Relaxed surfaces of PdGe (Pnma)

Miller indices refer to the conventional cell with roughly a = 5.8 Å, b = 3.5 Å, c = 6.3 Å. A slab's termination, or an adsorbate's site, needn't be the most stable one. Unless it was free, the lattice is the bulk crystal's, which may come from another functional.

A (011) slab with C added as an adsorbate (CGe24Pd24), relaxed in r2SCAN with the first 24 atoms held:
49
Lattice="5.7636 7.2161 0 -5.7636 7.2161 0 0 0 22.5275" pbc="T T F"
Ge -1.012 4.334 6.022
Ge -1.87 7.942 6.022
Ge 3.894 7.942 6.022
Ge -1.012 11.55 6.022
Pd -0.027 2.158 6.925
Pd -2.855 5.766 6.925
Pd 2.909 5.766 6.925
Pd -0.027 9.374 6.925
Pd -0.07 6.499 7.123
Pd -2.812 10.107 7.123
Pd 2.951 10.107 7.123
Pd -0.07 13.715 7.123
Ge 1.059 4.344 7.816
Ge -3.941 7.952 7.816
Ge 1.823 7.952 7.816
Ge 1.059 11.56 7.816
Ge -1.108 2.739 9.063
Ge -1.774 6.347 9.063
Ge 3.99 6.347 9.063
Ge -1.108 9.955 9.063
Pd 0.029 0.619 9.872
Pd -2.911 4.227 9.872
Pd 2.853 4.227 9.872
Pd 0.029 7.835 9.872
Pd -2.861 8.455 10.144
Pd -0.014 12.067 10.094
Pd -0.039 4.823 10.161
Pd 2.905 8.456 10.153
Ge 1.797 6.319 10.92
Ge 1.108 2.706 11.002
Ge -3.983 6.327 10.958
Ge 1.089 9.95 10.988
Ge -1.847 4.683 12.194
Ge -1.077 8.328 12.227
Ge 4.724 8.277 12.199
Ge -1.782 11.864 12.2
Pd 0.027 6.164 12.806
Pd 2.808 9.749 12.893
Pd 0.091 13.301 12.884
Pd -2.935 9.785 12.979
Pd 0.007 3.244 13.137
Pd 2.918 6.818 13.051
Pd -2.929 6.906 13.096
Pd 0.017 10.424 13.204
Ge -4.788 8.28 14.02
Ge 1.898 11.933 14.017
Ge 1.765 4.721 14.185
Ge 1.122 8.338 14.232
C 1.284 6.501 14.572

A (011) slab with O added as an adsorbate (Ge24OPd24), relaxed in r2SCAN with the first 24 atoms held:
49
Lattice="5.7636 7.2161 0 -5.7636 7.2161 0 0 0 22.5275" pbc="T T F"
Ge -1.012 4.334 6.022
Ge -1.87 7.942 6.022
Ge 3.894 7.942 6.022
Ge -1.012 11.55 6.022
Pd -0.027 2.158 6.925
Pd -2.855 5.766 6.925
Pd 2.909 5.766 6.925
Pd -0.027 9.374 6.925
Pd -0.07 6.499 7.123
Pd -2.812 10.107 7.123
Pd 2.951 10.107 7.123
Pd -0.07 13.715 7.123
Ge 1.059 4.344 7.816
Ge -3.941 7.952 7.816
Ge 1.823 7.952 7.816
Ge 1.059 11.56 7.816
Ge -1.108 2.739 9.063
Ge -1.774 6.347 9.063
Ge 3.99 6.347 9.063
Ge -1.108 9.955 9.063
Pd 0.029 0.619 9.872
Pd -2.911 4.227 9.872
Pd 2.853 4.227 9.872
Pd 0.029 7.835 9.872
Pd -2.863 8.441 10.131
Pd 2.91 8.438 10.144
Pd -0.023 12.055 10.128
Pd -0.029 4.827 10.151
Ge 1.104 2.705 10.966
Ge -3.987 6.324 10.963
Ge 1.778 6.314 10.97
Ge 1.1 9.935 10.964
Ge -1.809 4.719 12.217
Ge -1.065 8.307 12.188
Ge 4.692 8.319 12.203
Ge -1.827 11.916 12.219
Pd 0.08 6.172 12.91
Pd -2.964 9.755 12.877
Pd 2.807 9.795 12.885
Pd 0.062 13.384 12.885
Pd 0.018 3.275 13.102
Pd -2.913 6.894 13.099
Pd 2.868 6.869 13.122
Pd 0.015 10.481 13.082
Ge 1.867 4.703 13.976
Ge -4.757 8.323 13.996
Ge 1.855 11.923 13.955
Ge 1.094 8.318 14.084
O 0.393 8.715 15.536

A (011) slab with O added as an adsorbate (Ge24OPd24), relaxed in r2SCAN with the first 24 atoms held:
49
Lattice="5.7636 7.2161 0 -5.7636 7.2161 0 0 0 22.5275" pbc="T T F"
Ge -1.012 4.334 6.022
Ge -1.87 7.942 6.022
Ge 3.894 7.942 6.022
Ge -1.012 11.55 6.022
Pd -0.027 2.158 6.925
Pd -2.855 5.766 6.925
Pd 2.909 5.766 6.925
Pd -0.027 9.374 6.925
Pd -0.07 6.499 7.123
Pd -2.812 10.107 7.123
Pd 2.951 10.107 7.123
Pd -0.07 13.715 7.123
Ge 1.059 4.344 7.816
Ge -3.941 7.952 7.816
Ge 1.823 7.952 7.816
Ge 1.059 11.56 7.816
Ge -1.108 2.739 9.063
Ge -1.774 6.347 9.063
Ge 3.99 6.347 9.063
Ge -1.108 9.955 9.063
Pd 0.029 0.619 9.872
Pd -2.911 4.227 9.872
Pd 2.853 4.227 9.872
Pd 0.029 7.835 9.872
Pd -0.002 4.853 10.119
Pd 2.888 8.452 10.066
Pd -0.016 12.035 10.129
Pd -2.877 8.463 10.16
Ge 1.027 2.666 10.984
Ge 1.812 6.348 10.956
Ge -4.011 6.353 10.962
Ge 1.135 9.915 10.967
Ge -1.111 8.36 12.121
Ge -1.855 4.74 12.197
Ge -1.859 11.979 12.181
Pd 0.064 6.246 12.816
Pd 0.015 13.418 12.765
Pd -2.998 9.826 12.916
Pd -0.01 3.387 13.032
Pd 2.814 9.818 13.027
Pd -0.017 10.515 13.033
Pd -2.931 6.925 13.129
Pd 2.853 6.952 13.141
Ge 4.824 8.379 13.5
Ge 1.83 4.775 13.943
Ge 1.755 12.014 13.916
Ge 0.926 8.363 13.974
Ge -4.132 8.431 14.643
O -0.087 1.226 15.152

A (011) slab with O added as an adsorbate (Ge24OPd24), relaxed in r2SCAN with the first 24 atoms held:
49
Lattice="5.7636 7.2161 0 -5.7636 7.2161 0 0 0 22.5275" pbc="T T F"
Ge -1.012 4.334 6.022
Ge -1.87 7.942 6.022
Ge 3.894 7.942 6.022
Ge -1.012 11.55 6.022
Pd -0.027 2.158 6.925
Pd -2.855 5.766 6.925
Pd 2.909 5.766 6.925
Pd -0.027 9.374 6.925
Pd -0.07 6.499 7.123
Pd -2.812 10.107 7.123
Pd 2.951 10.107 7.123
Pd -0.07 13.715 7.123
Ge 1.059 4.344 7.816
Ge -3.941 7.952 7.816
Ge 1.823 7.952 7.816
Ge 1.059 11.56 7.816
Ge -1.108 2.739 9.063
Ge -1.774 6.347 9.063
Ge 3.99 6.347 9.063
Ge -1.108 9.955 9.063
Pd 0.029 0.619 9.872
Pd -2.911 4.227 9.872
Pd 2.853 4.227 9.872
Pd 0.029 7.835 9.872
Pd 2.909 8.424 10.147
Pd -0.018 12.046 10.122
Pd -0.019 4.835 10.162
Pd -2.852 8.437 10.175
Ge 1.107 2.711 11.005
Ge -3.993 6.321 10.971
Ge 1.763 6.326 11.035
Ge 1.111 9.92 10.966
Ge -1.801 4.707 12.152
Ge -1.061 8.341 12.211
Ge 4.713 8.307 12.205
Ge -1.798 11.91 12.16
Pd 0.028 6.267 12.939
Pd 2.821 9.774 12.873
Pd 0.09 13.373 12.89
Pd -2.944 9.804 12.996
Pd -0.008 3.177 13.122
Pd -2.882 6.875 13.096
Pd 0.046 10.501 13.102
Pd 2.876 6.855 13.168
Ge -4.707 8.285 13.999
Ge 1.062 8.343 14.012
Ge 1.904 11.92 14.002
Ge 2.164 4.712 14.401
O 0.41 4.744 14.559

A (011) slab with H added as an adsorbate (Ge24HPd24), relaxed in r2SCAN with the first 24 atoms held:
49
Lattice="5.7636 7.2161 0 -5.7636 7.2161 0 0 0 22.5275" pbc="T T F"
Ge -1.012 4.334 6.022
Ge -1.87 7.942 6.022
Ge 3.894 7.942 6.022
Ge -1.012 11.55 6.022
Pd -0.027 2.158 6.925
Pd -2.855 5.766 6.925
Pd 2.909 5.766 6.925
Pd -0.027 9.374 6.925
Pd -0.07 6.499 7.123
Pd -2.812 10.107 7.123
Pd 2.951 10.107 7.123
Pd -0.07 13.715 7.123
Ge 1.059 4.344 7.816
Ge -3.941 7.952 7.816
Ge 1.823 7.952 7.816
Ge 1.059 11.56 7.816
Ge -1.108 2.739 9.063
Ge -1.774 6.347 9.063
Ge 3.99 6.347 9.063
Ge -1.108 9.955 9.063
Pd 0.029 0.619 9.872
Pd -2.911 4.227 9.872
Pd 2.853 4.227 9.872
Pd 0.029 7.835 9.872
Pd 2.919 8.44 10.146
Pd -0.036 4.818 10.172
Pd -2.864 8.439 10.15
Pd -0.031 12.049 10.159
Ge 1.114 9.941 10.945
Ge 1.108 2.707 10.98
Ge -3.99 6.322 10.973
Ge 1.778 6.311 10.957
Ge -1.841 4.697 12.224
Ge -1.066 8.306 12.223
Ge 4.681 8.321 12.223
Ge -1.848 11.926 12.212
Pd 0.06 6.149 12.892
Pd -2.951 9.764 12.918
Pd 2.786 9.781 12.937
Pd 0.051 13.381 12.89
Pd 0.019 3.281 13.115
Pd -2.914 6.89 13.116
Pd 2.847 6.871 13.117
Pd 0.019 10.508 13.073
Ge 1.856 4.719 14.018
Ge -4.761 8.322 14.007
Ge 1.006 8.307 13.966
Ge 1.848 11.939 14.01
H 0.56 8.347 15.443

A (011) slab with H added as an adsorbate (Ge24HPd24), relaxed in r2SCAN with the first 24 atoms held:
49
Lattice="5.7636 7.2161 0 -5.7636 7.2161 0 0 0 22.5275" pbc="T T F"
Ge -1.012 4.334 6.022
Ge -1.87 7.942 6.022
Ge 3.894 7.942 6.022
Ge -1.012 11.55 6.022
Pd -0.027 2.158 6.925
Pd -2.855 5.766 6.925
Pd 2.909 5.766 6.925
Pd -0.027 9.374 6.925
Pd -0.07 6.499 7.123
Pd -2.812 10.107 7.123
Pd 2.951 10.107 7.123
Pd -0.07 13.715 7.123
Ge 1.059 4.344 7.816
Ge -3.941 7.952 7.816
Ge 1.823 7.952 7.816
Ge 1.059 11.56 7.816
Ge -1.108 2.739 9.063
Ge -1.774 6.347 9.063
Ge 3.99 6.347 9.063
Ge -1.108 9.955 9.063
Pd 0.029 0.619 9.872
Pd -2.911 4.227 9.872
Pd 2.853 4.227 9.872
Pd 0.029 7.835 9.872
Pd -0.034 4.827 10.168
Pd -2.853 8.431 10.175
Pd 2.916 8.423 10.168
Pd -0.026 12.037 10.161
Ge 1.114 2.722 11.01
Ge -3.996 6.32 10.968
Ge 1.761 6.312 11.017
Ge 1.116 9.914 10.974
Ge -1.822 4.686 12.167
Ge -1.043 8.291 12.224
Ge 4.726 8.321 12.238
Ge -1.813 11.909 12.186
Pd -2.927 9.763 12.923
Pd 2.822 9.758 12.912
Pd 0.082 13.367 12.902
Pd 0.037 6.153 12.971
Pd -2.902 6.869 13.105
Pd 2.873 6.868 13.13
Pd 0.037 10.48 13.111
Pd 0.032 3.294 13.178
Ge -4.716 8.333 14.015
Ge 1.037 8.295 14.022
Ge 1.876 11.921 14.01
H 0.244 4.776 14.176
Ge 2.149 4.673 14.273

A (011) slab with CO added as an adsorbate (CGe24OPd24), relaxed in r2SCAN with the first 24 atoms held:
50
Lattice="5.7636 7.2161 0 -5.7636 7.2161 0 0 0 22.5275" pbc="T T F"
Ge -1.012 4.334 6.022
Ge -1.87 7.942 6.022
Ge 3.894 7.942 6.022
Ge -1.012 11.55 6.022
Pd -0.027 2.158 6.925
Pd -2.855 5.766 6.925
Pd 2.909 5.766 6.925
Pd -0.027 9.374 6.925
Pd -0.07 6.499 7.123
Pd -2.812 10.107 7.123
Pd 2.951 10.107 7.123
Pd -0.07 13.715 7.123
Ge 1.059 4.344 7.816
Ge -3.941 7.952 7.816
Ge 1.823 7.952 7.816
Ge 1.059 11.56 7.816
Ge -1.108 2.739 9.063
Ge -1.774 6.347 9.063
Ge 3.99 6.347 9.063
Ge -1.108 9.955 9.063
Pd 0.029 0.619 9.872
Pd -2.911 4.227 9.872
Pd 2.853 4.227 9.872
Pd 0.029 7.835 9.872
Pd -0.027 4.823 10.137
Pd -2.856 8.433 10.141
Pd 2.909 8.428 10.156
Pd -0.017 12.054 10.178
Ge 1.092 2.703 10.949
Ge 1.105 9.933 10.948
Ge 1.766 6.314 10.964
Ge -3.972 6.333 11.083
Ge -1.885 4.703 12.215
Ge -1.112 8.288 12.173
Ge 4.664 8.3 12.174
Ge -1.862 11.923 12.217
Pd 0.048 6.14 12.85
Pd -3.011 9.754 12.871
Pd 2.777 9.754 12.892
Pd 0.044 13.362 12.949
Pd -0.019 3.29 13.074
Pd 2.835 6.882 13.113
Pd -0.055 10.464 13.06
Pd -2.927 6.877 13.378
Ge 0.822 1.13 14.047
Ge 1.828 4.7 13.997
Ge 0.975 8.309 13.979
Ge 1.746 11.814 14.053
C -2.256 7.084 15.222
O -1.913 7.173 16.302
